Relaxed point defects in In2O3 (Ia-3)

Each is one defect in a periodic cell, named by the atoms that it adds and removes. Nearby atoms may have rearranged, and its site needn't be the most stable one. Unless it was free, the lattice is the bulk crystal's, which may come from another functional.

O in place of one In atom (In31O49, charge -3), loosely relaxed in r2SCAN:
80
Lattice="0 0 -10.1578 0 10.1578 0 10.1578 0 0" pbc="T T T"
In 2.571 4.727 -10.152
In 7.586 0.347 -10.131
In 2.58 9.813 -10.118
In 5.065 2.452 -9.761
In 0.032 7.616 -9.822
O 3.338 1.365 -9.251
O 1.549 6.251 -9.051
O 3.751 8.377 -9.144
O 8.604 8.943 -9.072
O 9.108 1.563 -8.95
O 1.107 3.522 -8.97
O 6.66 3.898 -9.038
O 6.202 6.61 -8.998
O 6.361 1.18 -8.671
O 3.891 3.993 -8.593
O 8.96 6.184 -8.609
O 1.153 9.038 -8.572
In 2.562 2.492 -7.653
In 7.625 7.595 -7.663
In 9.805 0.002 -7.622
In 7.584 2.487 -7.614
In 0.342 5.067 -7.631
In 5.431 5.081 -7.622
In 2.564 7.654 -7.62
O 5.918 8.769 -7.236
O 1.17 1.107 -6.669
O 8.945 3.962 -6.663
O 3.876 6.15 -6.667
O 6.208 3.525 -6.27
O 1.065 6.643 -6.297
O 8.968 8.597 -6.273
O 8.637 1.226 -6.161
O 1.551 3.907 -6.211
O 6.66 6.301 -6.18
O 5.974 9.871 -6.223
O 3.773 1.782 -6.148
O 3.264 8.739 -5.972
In 5.035 7.73 -5.49
In 0.038 2.555 -5.435
In 2.595 0.347 -5.148
In 7.621 4.745 -5.095
In 2.56 5.432 -5.109
In 7.667 9.87 -5.013
In 5.072 2.522 -4.759
In 0.016 7.638 -4.753
O 8.614 6.275 -3.971
O 6.677 1.235 -3.922
O 1.129 1.591 -3.892
O 9.05 3.517 -3.881
O 3.495 3.9 -3.943
O 3.988 6.65 -3.903
O 6.222 8.536 -3.872
O 1.515 8.996 -3.929
O 3.901 1.102 -3.484
O 6.284 3.979 -3.521
O 1.212 6.199 -3.527
O 8.961 9.037 -3.486
In 4.723 5.078 -2.559
In 9.842 5.073 -2.551
In 2.561 7.642 -2.576
In 5.447 10.145 -2.556
In 0.352 0.012 -2.537
In 2.572 2.519 -2.533
In 7.607 2.56 -2.516
In 7.614 7.595 -2.544
O 8.944 1.111 -1.569
O 1.212 3.956 -1.576
O 6.282 6.174 -1.583
O 3.9 9.042 -1.636
O 1.544 1.172 -1.163
O 6.174 1.569 -1.238
O 3.996 3.509 -1.2
O 3.491 6.252 -1.172
O 9.055 6.635 -1.209
O 1.128 8.575 -1.2
O 8.611 3.878 -1.115
O 6.664 8.94 -1.117
In 0.03 2.514 -0.34
In 5.062 7.611 -0.347
In 7.612 5.402 -0.008

O in place of one In atom (In31O49, charge -5), relaxed in r2SCAN:
80
Lattice="0 0 -10.1578 0 10.1578 0 10.1578 0 0" pbc="T T T"
In 2.474 4.684 -10.138
In 7.596 5.381 -10.126
In 5.035 2.576 -9.787
In 10.14 7.59 -9.848
O 3.645 1.126 -9.196
O 4.164 4.372 -9.051
O 1.546 6.32 -9.098
O 8.576 8.919 -9.063
O 9.071 1.472 -8.985
O 0.973 3.638 -9.029
O 6.742 3.799 -9.036
O 6.239 6.646 -9
O 3.956 8.568 -9.037
O 1.179 9.068 -8.684
O 6.325 1.054 -8.618
O 8.974 6.18 -8.593
In 4.689 0.019 -7.684
In 7.661 2.459 -7.66
In 2.502 7.661 -7.693
In 0.376 5.032 -7.58
In 7.594 7.551 -7.631
In 9.842 10.108 -7.6
In 5.309 4.918 -7.457
O 8.932 3.904 -6.762
O 3.934 6.447 -6.826
O 6.268 8.993 -6.708
O 1.124 0.968 -6.521
O 1.128 6.739 -6.354
O 8.999 8.526 -6.282
O 8.569 1.118 -6.206
O 6.443 3.333 -6.231
O 3.958 3.964 -6.203
O 6.64 6.217 -6.186
O 3.408 8.931 -6.245
O 4.322 1.151 -6.039
O 1.118 4.155 -5.794
In 0.02 2.472 -5.475
In 5.028 7.651 -5.496
In 2.705 5.308 -5.24
In 2.574 0.373 -5.13
In 7.655 4.657 -5.137
In 7.549 9.803 -5.11
In 4.916 2.699 -4.855
In 0.034 7.59 -4.773
O 8.565 6.24 -4.002
O 1.565 8.97 -3.977
O 6.645 1.155 -3.93
O 8.99 3.443 -3.894
O 3.975 6.633 -3.94
O 6.161 8.56 -3.913
O 1.059 1.54 -3.838
O 3.336 3.927 -3.716
O 6.218 3.969 -3.524
O 1.16 6.233 -3.511
O 8.931 8.999 -3.528
O 3.812 1.122 -3.431
In 5.387 0.029 -2.565
In 7.551 2.525 -2.57
In 9.81 5.042 -2.619
In 2.53 7.59 -2.608
In 7.578 7.572 -2.58
In 0.312 10.133 -2.565
In 2.466 2.494 -2.501
In 4.661 5.018 -2.504
O 8.922 1.093 -1.588
O 1.123 3.949 -1.59
O 6.245 6.152 -1.594
O 3.878 8.995 -1.63
O 6.184 1.562 -1.19
O 3.906 3.392 -1.229
O 8.531 3.873 -1.164
O 3.447 6.263 -1.169
O 9.006 6.626 -1.229
O 1.098 8.571 -1.237
O 6.63 8.925 -1.154
O 1.475 1.173 -1.091
In 10.112 2.56 -0.316
In 5.046 7.535 -0.349
In 7.596 0.308 -0.024
In 2.563 9.842 -0.049

O in place of one In atom (In31O49, charge -2, atomic moments summing to 0.9 μB), loosely relaxed in r2SCAN:
80
Lattice="0 0 -10.1578 0 10.1578 0 10.1578 0 0" pbc="T T T"
In 7.597 0.338 -10.143
In 2.562 4.717 -10.141
In 2.583 9.806 -10.109
In 0.035 7.604 -9.826
In 5.057 2.44 -9.747
O 3.355 1.344 -9.229
O 6.65 3.884 -9.057
O 3.784 8.394 -9.115
O 8.583 8.931 -9.063
O 9.096 1.558 -8.96
O 1.108 3.508 -8.961
O 1.561 6.253 -9.038
O 6.211 6.618 -8.99
O 6.372 1.151 -8.617
O 3.886 3.978 -8.586
O 8.973 6.159 -8.626
O 1.148 9.029 -8.568
In 7.672 7.544 -7.663
In 9.804 0.005 -7.628
In 2.564 2.473 -7.642
In 7.616 2.528 -7.629
In 0.361 5.063 -7.632
In 5.419 5.066 -7.635
In 2.568 7.665 -7.606
O 5.963 8.781 -7.108
O 1.17 1.093 -6.659
O 8.949 3.981 -6.659
O 3.864 6.126 -6.646
O 6.112 10.054 -6.596
O 6.212 3.529 -6.274
O 1.065 6.653 -6.29
O 8.935 8.612 -6.265
O 8.64 1.247 -6.164
O 1.549 3.897 -6.207
O 6.637 6.309 -6.197
O 3.784 1.764 -6.14
O 3.345 8.761 -5.978
In 0.043 2.558 -5.423
In 4.987 7.599 -5.431
In 2.592 0.337 -5.134
In 7.615 4.741 -5.093
In 2.526 5.411 -5.087
In 7.704 9.918 -5.003
In 5.05 2.553 -4.751
In 0.006 7.638 -4.75
O 8.589 6.285 -3.982
O 6.227 8.62 -4.018
O 6.662 1.241 -3.933
O 1.125 1.582 -3.885
O 9.043 3.522 -3.88
O 3.48 3.898 -3.926
O 3.97 6.621 -3.858
O 1.517 8.983 -3.935
O 3.897 1.111 -3.476
O 6.275 3.978 -3.514
O 1.192 6.198 -3.52
O 8.96 9.044 -3.485
In 5.429 0.004 -2.555
In 2.54 7.631 -2.553
In 7.6 7.609 -2.574
In 0.359 0.009 -2.53
In 2.559 2.513 -2.521
In 7.606 2.561 -2.513
In 4.713 5.053 -2.524
In 9.83 5.075 -2.544
O 8.943 1.111 -1.575
O 1.205 3.957 -1.57
O 6.272 6.197 -1.601
O 3.898 9.032 -1.638
O 6.186 1.562 -1.205
O 3.99 3.491 -1.186
O 3.485 6.245 -1.151
O 9.04 6.647 -1.22
O 1.126 8.574 -1.192
O 6.656 8.948 -1.164
O 1.543 1.167 -1.148
O 8.603 3.879 -1.116
In 5.053 7.607 -0.352
In 0.029 2.516 -0.342
In 7.604 5.406 -0.028

O in place of one In atom (In31O49, charge -4, atomic moments summing to 0.9 μB), loosely relaxed in r2SCAN:
80
Lattice="0 0 -10.1578 0 10.1578 0 10.1578 0 0" pbc="T T T"
In 2.473 4.68 -10.147
In 7.622 5.387 -10.132
In 5.035 2.568 -9.803
In 0.002 7.583 -9.828
O 3.662 1.104 -9.224
O 0.966 3.64 -9.053
O 4.165 4.357 -9.062
O 1.568 6.311 -9.067
O 8.58 8.92 -9.062
O 9.064 1.481 -8.988
O 6.752 3.809 -9.047
O 6.234 6.635 -8.977
O 3.96 8.537 -8.992
O 1.192 9.048 -8.651
O 6.32 1.069 -8.606
O 8.978 6.185 -8.583
In 4.683 0.05 -7.667
In 7.658 2.472 -7.657
In 2.523 7.641 -7.656
In 0.381 5.019 -7.589
In 5.387 4.955 -7.551
In 7.597 7.574 -7.63
In 9.824 10.107 -7.612
O 8.919 3.919 -6.744
O 3.906 6.331 -6.711
O 6.253 9.015 -6.684
O 1.081 0.947 -6.514
O 6.391 3.378 -6.25
O 3.89 3.964 -6.335
O 1.137 6.731 -6.322
O 8.992 8.528 -6.275
O 8.54 1.13 -6.207
O 4.096 1.408 -6.201
O 6.634 6.226 -6.192
O 3.485 8.954 -6.223
O 1.16 4.095 -5.85
In -0.001 2.465 -5.471
In 5.053 7.628 -5.46
In 2.539 0.382 -5.14
In 7.654 4.669 -5.131
In 2.605 5.331 -5.15
In 7.564 9.8 -5.097
In 4.966 2.662 -4.823
In 0.021 7.6 -4.761
O 6.61 1.171 -3.961
O 8.569 6.245 -3.993
O 1.57 8.96 -3.977
O 8.99 3.445 -3.899
O 3.971 6.621 -3.918
O 6.171 8.56 -3.892
O 1.064 1.541 -3.839
O 3.402 3.891 -3.789
O 3.835 1.098 -3.49
O 6.23 3.974 -3.53
O 1.171 6.214 -3.515
O 8.933 9.006 -3.519
In 7.562 2.52 -2.57
In 9.806 5.036 -2.605
In 2.53 7.596 -2.589
In 7.589 7.576 -2.558
In 0.32 10.133 -2.555
In 5.389 0.015 -2.549
In 2.484 2.484 -2.523
In 4.675 5.02 -2.5
O 8.922 1.089 -1.592
O 1.145 3.94 -1.619
O 6.254 6.152 -1.577
O 3.879 8.994 -1.609
O 3.916 3.392 -1.259
O 6.188 1.557 -1.201
O 8.542 3.87 -1.169
O 3.45 6.256 -1.167
O 9.025 6.625 -1.221
O 1.1 8.565 -1.226
O 1.495 1.166 -1.102
O 6.629 8.922 -1.134
In 10.123 2.546 -0.331
In 5.044 7.536 -0.338
In 7.596 0.313 -0.016
In 2.555 9.823 -0.03

In in place of one O atom (In33O47, charge +3), relaxed in r2SCAN:
80
Lattice="0 0 -10.1578 0 10.1578 0 10.1578 0 0" pbc="T T T"
In 5.097 2.57 -9.921
In 10.14 7.617 -9.82
O 3.868 8.432 -9.056
O 3.51 1.122 -8.956
O 9.056 1.552 -8.968
O 0.989 3.592 -9.047
O 6.622 3.906 -9.015
O 1.561 6.266 -9.032
O 6.198 6.705 -8.966
O 8.56 8.958 -9.022
O 8.95 6.187 -8.59
O 1.177 9.043 -8.584
O 6.169 1.227 -8.421
O 3.919 3.758 -8.402
In 2.133 2.442 -7.831
In 4.834 9.752 -7.843
In 7.768 2.621 -7.662
In 5.427 5.206 -7.653
In 0.317 5.13 -7.586
In 2.468 7.61 -7.591
In 7.671 7.572 -7.582
In 9.78 10.106 -7.593
In 4.699 2.201 -6.993
O 3.87 6.229 -6.658
O 1.212 1.047 -6.602
O 8.962 4.002 -6.602
O 6.319 8.977 -6.649
O 1.108 6.635 -6.253
O 9.048 8.576 -6.25
O 8.598 1.216 -6.2
O 6.183 3.491 -6.244
O 1.555 3.828 -6.241
O 6.645 6.244 -6.176
O 3.547 9.045 -6.247
In 10.147 2.539 -5.363
In 5.088 7.604 -5.383
In 2.532 5.388 -5.092
In 7.637 9.826 -5.063
In 2.5 0.272 -5.036
In 7.645 4.768 -5.032
In 10.147 7.601 -4.712
In 5.157 2.591 -4.388
O 1.561 8.92 -3.964
O 6.687 1.195 -3.883
O 1.113 1.535 -3.867
O 9.044 3.516 -3.855
O 3.509 3.881 -3.917
O 8.587 6.294 -3.943
O 3.949 6.643 -3.893
O 6.204 8.597 -3.883
O 3.87 1.09 -3.56
O 1.204 6.163 -3.519
O 8.956 9.049 -3.502
O 6.326 4.018 -3.412
In 2.517 7.595 -2.551
In 2.493 2.533 -2.536
In 7.678 2.534 -2.499
In 4.716 5.134 -2.524
In 9.81 5.102 -2.529
In 7.631 7.633 -2.53
In 0.337 10.125 -2.53
In 5.422 10.108 -2.53
O 8.969 1.087 -1.564
O 1.179 3.955 -1.597
O 6.278 6.201 -1.574
O 3.863 9.038 -1.592
O 6.215 1.536 -1.166
O 3.917 3.533 -1.169
O 9.036 6.653 -1.192
O 1.099 8.569 -1.207
O 1.578 1.203 -1.087
O 8.573 3.884 -1.093
O 3.487 6.272 -1.124
O 6.641 8.958 -1.094
In 10.12 2.532 -0.413
In 5.081 7.584 -0.414
In 2.469 4.772 -0.051
In 7.656 0.315 -0.015
In 7.616 5.44 -0.007
In 2.499 9.774 -0.032

In in place of one O atom (In33O47, charge +5), loosely relaxed in r2SCAN:
80
Lattice="0 0 -10.1578 0 10.1578 0 10.1578 0 0" pbc="T T T"
In 10.154 7.619 -9.805
O 3.865 8.476 -9.083
O 9.088 1.519 -8.969
O 0.918 3.651 -9.046
O 1.557 6.291 -9.016
O 6.206 6.751 -8.985
O 8.566 8.932 -9.013
O 6.646 3.936 -8.905
O 3.879 3.886 -8.61
O 8.943 6.181 -8.576
O 1.187 9.069 -8.563
O 6.193 1.184 -8.548
O 3.425 1.075 -8.364
In 1.949 2.461 -7.8
In 4.92 9.674 -7.825
In 7.824 2.563 -7.657
In 5.338 5.327 -7.714
In 0.289 5.155 -7.556
In 7.692 7.549 -7.558
In 2.448 7.641 -7.575
In 9.769 10.075 -7.571
In 4.78 2.357 -7.483
O 8.906 3.991 -6.575
O 3.826 6.269 -6.649
O 6.364 8.941 -6.611
O 1.149 1.036 -6.518
O 8.582 1.201 -6.184
O 5.963 3.294 -6.2
O 1.528 3.816 -6.223
O 6.596 6.163 -6.193
O 1.098 6.636 -6.234
O 9.06 8.55 -6.23
O 3.601 9.065 -6.222
In 5.084 7.595 -5.36
In 10.127 2.506 -5.308
In 2.505 5.393 -5.074
In 2.437 0.198 -5.027
In 7.653 4.787 -5.007
In 7.663 9.797 -5.031
In 10.141 7.581 -4.679
In 5.17 2.587 -4.379
O 3.501 3.859 -3.971
O 6.695 1.172 -3.9
O 8.584 6.293 -3.923
O 3.926 6.646 -3.896
O 6.214 8.561 -3.88
O 1.546 8.878 -3.933
O 1.097 1.499 -3.806
O 9.071 3.536 -3.842
O 3.881 1.073 -3.703
O 1.205 6.142 -3.496
O 8.957 9.043 -3.473
O 6.353 4.027 -3.436
In 2.491 2.529 -2.563
In 7.736 2.502 -2.554
In 4.725 5.167 -2.585
In 5.418 10.087 -2.578
In 9.814 5.103 -2.5
In 2.506 7.581 -2.523
In 7.638 7.623 -2.513
In 0.347 10.094 -2.498
O 9.012 1.081 -1.555
O 1.181 3.938 -1.59
O 6.285 6.173 -1.56
O 3.854 9.07 -1.606
O 3.928 3.562 -1.27
O 6.273 1.517 -1.238
O 9.059 6.654 -1.18
O 1.105 8.579 -1.18
O 8.523 3.861 -1.069
O 3.499 6.274 -1.123
O 6.636 8.961 -1.116
O 1.683 1.243 -0.987
In 10.123 2.535 -0.412
In 5.08 7.6 -0.442
In 2.447 4.797 -0.061
In 7.69 0.272 -0.042
In 5.379 2.871 -0.048
In 7.654 5.48 -0.001
In 2.5 9.759 -0.008

In in place of one O atom (In33O47, charge -1), loosely relaxed in r2SCAN:
80
Lattice="0 0 -10.1578 0 10.1578 0 10.1578 0 0" pbc="T T T"
In 7.633 0.342 -10.121
In 5.041 2.606 -9.873
In 10.129 7.65 -9.838
O 3.643 1.027 -9.201
O 6.662 3.905 -9.085
O 1.507 6.3 -9.077
O 3.835 8.341 -9.088
O 1.079 3.548 -8.969
O 6.227 6.718 -8.987
O 8.582 8.982 -9.015
O 9.059 1.578 -8.943
O 3.904 4.172 -8.809
O 8.946 6.199 -8.602
O 1.181 9.081 -8.616
O 6.226 1.233 -8.408
In 4.839 9.736 -7.969
In 2.456 2.625 -7.695
In 7.748 2.672 -7.676
In 5.396 5.2 -7.703
In 9.829 0.017 -7.588
In 0.321 5.127 -7.616
In 2.447 7.617 -7.614
In 7.679 7.591 -7.588
In 4.814 2.02 -6.738
O 3.852 6.246 -6.663
O 6.313 8.989 -6.69
O 1.226 1.113 -6.601
O 8.953 4.035 -6.61
O 6.195 3.634 -6.383
O 1.087 6.674 -6.282
O 9.054 8.63 -6.264
O 3.535 9.066 -6.305
O 8.582 1.26 -6.193
O 1.478 3.931 -6.175
O 6.641 6.295 -6.184
In 10.153 2.562 -5.389
In 5.075 7.637 -5.425
In 2.522 0.303 -5.057
In 7.607 4.768 -5.06
In 2.548 5.402 -5.104
In 7.599 9.863 -5.088
In 10.136 7.619 -4.74
In 5.2 2.454 -4.283
O 3.519 3.859 -3.96
O 8.585 6.293 -3.966
O 1.56 8.938 -3.998
O 1.104 1.555 -3.875
O 9.049 3.526 -3.851
O 3.961 6.651 -3.921
O 6.186 8.603 -3.892
O 6.81 1.13 -3.705
O 1.203 6.177 -3.542
O 8.954 9.055 -3.523
O 3.816 1.021 -3.415
O 6.348 3.979 -3.421
In 4.719 5.102 -2.571
In 2.524 7.61 -2.592
In 7.626 7.639 -2.558
In 2.494 2.541 -2.543
In 9.826 5.105 -2.543
In 5.444 10.1 -2.461
In 0.321 10.15 -2.55
In 7.721 2.553 -2.426
O 1.193 3.967 -1.586
O 6.287 6.179 -1.611
O 3.881 8.986 -1.604
O 8.992 1.088 -1.5
O 3.962 3.492 -1.295
O 3.482 6.27 -1.207
O 9.038 6.667 -1.218
O 1.092 8.574 -1.248
O 1.561 1.201 -1.121
O 6.224 1.564 -1.107
O 8.646 3.897 -1.064
O 6.658 8.939 -1.07
In 5.076 7.535 -0.431
In 0.031 2.529 -0.335
In 2.494 4.809 -0.075
In 2.507 9.768 -0.079
In 7.627 5.449 -0.022

In in place of one O atom (In33O47, charge +4, atomic moments summing to 0.7 μB), relaxed in r2SCAN:
80
Lattice="0 0 -10.1578 0 10.1578 0 10.1578 0 0" pbc="T T T"
In 5.122 2.606 -9.966
In 10.139 7.62 -9.817
O 0.961 3.622 -9.057
O 3.857 8.432 -9.075
O 9.063 1.545 -8.974
O 6.606 3.905 -8.987
O 1.559 6.278 -9.025
O 6.192 6.719 -8.962
O 8.558 8.951 -9.014
O 3.526 1.137 -8.831
O 8.946 6.179 -8.59
O 1.179 9.056 -8.578
O 6.176 1.211 -8.425
O 3.898 3.764 -8.402
In 4.903 9.681 -7.871
In 2.075 2.466 -7.837
In 7.788 2.613 -7.668
In 5.4 5.228 -7.663
In 0.309 5.145 -7.576
In 2.46 7.628 -7.584
In 7.688 7.553 -7.568
In 9.777 10.101 -7.589
In 4.714 2.199 -7.133
O 3.862 6.255 -6.655
O 1.218 1.054 -6.594
O 8.94 4.003 -6.591
O 6.347 8.957 -6.629
O 3.581 9.087 -6.258
O 8.602 1.215 -6.2
O 6.11 3.424 -6.227
O 1.548 3.828 -6.237
O 6.633 6.207 -6.177
O 1.11 6.64 -6.247
O 9.058 8.572 -6.243
In 5.094 7.601 -5.368
In 10.143 2.536 -5.348
In 2.527 5.397 -5.088
In 2.472 0.244 -5.035
In 7.65 4.772 -5.015
In 7.655 9.822 -5.049
In 10.145 7.594 -4.7
In 5.169 2.598 -4.388
O 1.559 8.906 -3.956
O 6.688 1.195 -3.89
O 1.11 1.521 -3.856
O 3.515 3.873 -3.941
O 8.585 6.297 -3.937
O 3.945 6.645 -3.89
O 6.212 8.594 -3.881
O 9.046 3.518 -3.849
O 3.879 1.092 -3.627
O 1.205 6.158 -3.513
O 8.961 9.048 -3.491
O 6.334 4.023 -3.414
In 2.493 2.534 -2.552
In 7.686 2.532 -2.503
In 4.719 5.14 -2.535
In 9.806 5.107 -2.522
In 2.513 7.595 -2.543
In 7.635 7.631 -2.523
In 0.344 10.116 -2.517
In 5.421 10.104 -2.545
O 8.981 1.089 -1.568
O 1.175 3.947 -1.609
O 6.28 6.194 -1.571
O 3.858 9.06 -1.593
O 6.222 1.529 -1.173
O 3.906 3.542 -1.179
O 9.037 6.652 -1.185
O 1.103 8.573 -1.196
O 1.612 1.216 -1.06
O 8.562 3.882 -1.085
O 3.488 6.273 -1.128
O 6.638 8.959 -1.097
In 10.119 2.536 -0.42
In 5.082 7.584 -0.429
In 2.44 4.792 -0.071
In 7.679 0.299 -0.033
In 7.615 5.443 -0.003
In 2.498 9.775 -0.018
